Relaxed point defects in MgZn7O8 (Cm)

Each is one defect in a periodic cell, named by the atoms that it adds and removes. Nearby atoms may have rearranged, and its site needn't be the most stable one. Unless it was free, the lattice is the bulk crystal's, which may come from another functional.

Li in place of one Zn atom (LiMg8O64Zn55, charge -1), relaxed in r2SCAN:
128
Lattice="-10.3986 6.4776 -0.0001 10.3986 6.4776 0.0001 0.0008 6.4776 -11.2193" pbc="T T T"
Mg 0 6.477 -11.215
Mg -5.192 9.711 -11.215
Zn 0.015 9.715 -11.203
Mg 5.207 9.722 -11.214
Zn -5.179 12.956 -11.206
Mg -0.001 12.955 -11.217
Zn 5.226 12.955 -11.201
Zn 0.015 16.197 -11.203
O -0.6 8.091 -10.297
Zn 2.61 8.085 -10.278
Zn -7.788 11.345 -10.276
O -5.805 11.326 -10.291
Zn -2.593 11.316 -10.281
O -0.611 11.346 -10.293
Zn 2.621 11.348 -10.278
O 4.592 11.33 -10.288
O -5.805 14.585 -10.29
Zn -2.592 14.596 -10.279
O -0.61 14.565 -10.294
Zn 2.621 14.561 -10.279
O 4.592 14.58 -10.288
O -0.6 17.82 -10.296
Zn -2.589 8.097 -10.243
Zn 7.81 11.339 -10.243
Zn -0.037 4.879 -8.397
Zn -5.15 8.069 -8.407
O -3.211 8.095 -8.416
Zn -0.039 8.079 -8.399
O 1.975 8.106 -8.418
Zn 5.198 8.096 -8.411
O -8.422 11.326 -8.417
Zn -5.2 11.34 -8.411
O -3.217 11.34 -8.41
Zn -0.012 11.322 -8.417
O 1.971 11.334 -8.419
O 7.188 11.341 -8.415
Zn 5.249 11.365 -8.406
O -3.217 14.573 -8.41
Zn -0.011 14.591 -8.418
O 1.972 14.575 -8.419
Li -2.58 6.477 -7.471
O -0.604 6.478 -7.476
Zn 2.577 6.478 -7.486
Zn -7.789 9.711 -7.478
O -5.814 9.711 -7.477
Zn -2.605 9.677 -7.494
O -0.615 9.724 -7.464
Zn 2.608 9.718 -7.479
O 4.583 9.724 -7.476
Zn 7.795 9.76 -7.495
O -5.827 12.957 -7.469
Zn -2.592 12.957 -7.473
O -0.613 12.956 -7.476
Zn 2.599 12.954 -7.49
O 4.562 12.956 -7.467
O -0.614 16.188 -7.464
Mg -5.165 6.478 -5.629
O -3.234 6.478 -5.608
Zn -0.025 6.478 -5.632
O 1.991 6.476 -5.6
Mg 5.19 6.478 -5.612
O -8.438 9.71 -5.611
Zn -5.179 9.712 -5.606
O -3.199 9.723 -5.602
Mg -0.007 9.715 -5.612
O 1.96 9.719 -5.611
Zn 5.219 9.723 -5.605
O 7.199 9.71 -5.603
Mg 10.392 9.718 -5.611
O -3.243 12.955 -5.608
Zn 0.009 12.956 -5.602
O 1.988 12.954 -5.608
O -0.601 4.845 -4.674
Zn 2.606 4.845 -4.68
Zn -2.59 4.903 -4.71
Zn -7.779 8.103 -4.682
O -5.806 8.085 -4.685
Zn -2.589 8.052 -4.71
O -0.6 8.111 -4.674
Zn 2.606 8.106 -4.68
O 4.589 8.092 -4.681
Zn 7.812 8.089 -4.68
O -5.81 11.341 -4.681
Zn -2.585 11.343 -4.679
O -0.606 11.33 -4.679
Zn 2.619 11.326 -4.682
O 4.591 11.349 -4.684
O -0.607 14.581 -4.679
O -3.203 4.848 -2.808
Zn 0.002 4.869 -2.812
O 1.992 4.857 -2.803
O -8.406 8.09 -2.807
Zn -5.182 8.103 -2.819
O -3.203 8.105 -2.808
Zn 0.001 8.085 -2.813
O 1.991 8.092 -2.803
Zn 5.206 8.107 -2.811
O 7.19 8.095 -2.807
Zn -5.194 11.324 -2.811
O -3.21 11.334 -2.807
Zn 0.008 11.342 -2.81
O 1.993 11.336 -2.808
Zn 5.216 11.327 -2.819
Zn 0.007 14.566 -2.809
Zn -2.578 3.236 -1.864
O -0.597 3.237 -1.867
Zn 2.614 3.234 -1.876
Zn -7.776 6.474 -1.863
O -5.797 6.477 -1.868
Zn -2.593 6.476 -1.887
O -0.608 6.477 -1.854
Zn 2.619 6.474 -1.861
O 4.598 6.477 -1.867
Zn 7.813 6.475 -1.874
O -5.803 9.712 -1.857
Zn -2.579 9.716 -1.862
O -0.598 9.717 -1.866
Zn 2.614 9.714 -1.876
O 4.595 9.718 -1.858
O -0.602 12.954 -1.86
O -3.23 3.234 -0.006
O 2.003 3.24 0.001
O -8.43 6.476 -0.004
O -3.196 6.479 0.001
O 1.962 6.476 -0.001
O 7.206 6.479 -0.008
O -3.23 9.724 -0.004
O 2.003 9.714 0.001
